Relaxed surfaces of CsNdNb2O7 (Pmc21)

Miller indices refer to the conventional cell with roughly a = 11.2 Å, b = 5.5 Å, c = 5.5 Å. A slab's termination, or an adsorbate's site, needn't be the most stable one. Unless it was free, the lattice is the bulk crystal's, which may come from another functional.

A (211) slab (8 Cs, 16 Nb, 8 Nd and 56 O atoms), relaxed in r2SCAN with the first 36 atoms held:
88
Lattice="7.7242 0 0 -0.0554 13.6962 0 0 0 28.6741" pbc="T T F"
O 2.18 3.93 12.026
O 3.821 11.37 12.077
O 5.665 3.716 12.339
O 7.677 10.574 12.323
Nb 1.938 11.224 12.518
Nb 5.792 11.219 12.525
Cs 0.141 1.402 12.831
O -0.013 5.639 12.84
Cs 3.907 1.347 12.911
Nd 0.157 8.172 12.944
Nd 4.017 8.171 12.946
Nb 1.957 5.276 13.143
Nb 5.828 5.281 13.136
O 6.014 12.75 13.372
O 3.843 5.699 13.67
O 2.148 9.628 13.709
O 1.775 12.536 13.685
O 5.358 10.049 14.011
O 5.994 7.379 14.106
O 1.575 7.063 14.569
O 1.524 4.318 14.773
O 6.037 4.752 15.057
O 6.07 1.752 15.215
O -0.013 9.192 15.266
O 1.831 1.538 15.528
O 3.843 8.397 15.512
Nb 1.957 9.041 15.714
Nb 5.828 9.046 15.707
O 3.876 3.461 16.029
Cs 3.975 12.92 16.02
Nd 0.183 5.993 16.135
Nd 4.047 5.994 16.134
Cs 0.017 12.866 16.1
Nb 1.993 3.103 16.326
Nb 5.847 3.098 16.333
O 2.18 10.572 16.561
O 6.392 0.248 8.097
O 0.786 11.889 8.282
Cs 7.685 3.451 8.383
O 1.765 8.813 8.667
O 6 5.968 8.833
O 5.906 9.015 8.854
O 3.683 12.465 8.886
O 1.655 1.11 9.024
O 1.731 5.835 9.062
Nb 1.84 13.049 9.188
Nb 5.381 13.359 9.43
Cs 3.928 3.866 9.654
Nd 0.072 10.147 9.724
Nd 3.952 10.05 9.764
Nb 1.898 7.388 9.88
Nb 5.824 7.364 9.882
O 3.849 7.658 9.959
O 5.147 1.085 10.464
O -0.03 7.784 10.535
O 6.039 11.815 10.462
O 1.461 12.434 10.931
O 2.087 9.617 11.086
O 5.426 9.298 11.484
O 5.426 6.492 11.666
O 2.127 6.907 11.948
O 5.937 7.422 16.941
O 5.674 10.342 16.931
O 0.002 3.437 17.001
O 1.632 7.836 17.218
O 2.179 5.141 17.311
O 5.502 4.673 17.814
O 5.463 1.753 17.926
O 2.411 2.546 18.249
O 1.77 13.245 18.498
O 7.681 6.363 18.588
O 3.858 6.728 18.67
Nb 1.879 6.872 18.978
Nb 5.816 7.011 18.986
Nb 1.94 1.092 19.348
Cs 3.817 10.556 19.304
Cs 0.037 10.694 19.29
Nd 7.485 4.131 19.422
Nd 3.931 4.312 19.434
Nb 5.513 1.213 19.721
O 5.913 8.565 19.798
O 0.285 1.704 19.914
O 1.801 8.267 20.041
O 6.061 13.253 19.979
O 1.861 5.225 20.065
O 3.619 1.099 20.293
O 5.764 5.644 20.285
O 5.707 2.934 20.499

A (111) slab (6 Cs, 12 Nb, 6 Nd and 42 O atoms), relaxed in r2SCAN with the first 26 atoms held:
66
Lattice="7.7242 0 0 3.8344 11.9517 0 0 0 27.436" pbc="T T F"
Cs 4.031 2.231 11.845
Cs 7.797 2.2 11.936
O 5.465 8.151 12.009
O 3.876 10.389 12.113
O 7.732 9.688 12.562
Nb 5.847 10.363 12.585
Nb 9.717 10.366 12.577
O 5.414 5.56 12.939
O 2.235 0.113 12.993
O 2.203 6.054 13.096
O 9.555 11.942 13.352
Nd 4.072 7.538 13.805
Nd 7.937 7.539 13.802
O 2.235 3.205 14.049
O 9.927 9.145 14.151
O 5.414 9.632 14.329
O 5.721 3.083 14.408
O 7.766 5.069 14.378
Nb 2.013 4.801 14.767
Nb 5.883 4.803 14.759
O 6.049 7.084 15.133
O 3.898 5.349 15.162
Cs 7.92 0.983 15.5
Cs 3.962 0.952 15.591
O 9.355 6.903 15.664
O 7.766 9.141 15.768
Cs 7.972 3.569 8.238
O 7.578 11.408 8.18
O 6.486 0.748 8.341
O 4.474 10.532 8.421
O 9.75 9.464 8.709
Nb 9.384 11.297 8.861
Nb 5.855 11.501 9.057
O 9.165 6.651 9.39
O 6.015 7.324 9.541
O 1.612 1.185 9.599
Nd 7.973 8.531 10.139
Nd 4.039 8.68 10.065
O 6.14 4.426 10.374
O 6.132 10.335 10.539
O 9.186 11.212 10.743
O 1.824 4.168 10.792
O 3.867 6.298 10.791
Nb 1.965 5.921 10.996
Nb 5.851 6.063 10.998
O 9.891 8.431 11.497
O 7.735 6.566 11.614
O 3.882 8.582 16.102
Nb 5.85 9.166 16.231
Nb 9.708 9.299 16.205
O 1.687 4.107 16.715
O 9.944 10.99 16.672
O 6.053 4.937 16.786
O 5.683 10.754 17.011
Nd 3.788 6.677 17.322
Nd 7.912 6.691 17.472
O 5.869 7.874 17.747
O 6.269 2.111 17.835
O 9.595 8.358 17.836
Nb 5.982 3.788 18.267
Nb 2.072 4.038 18.576
O 4.087 4.134 18.636
O 2.062 5.91 18.877
O 7.508 4.554 18.99
Cs 3.945 11.784 19.161
O 1.689 2.573 19.489
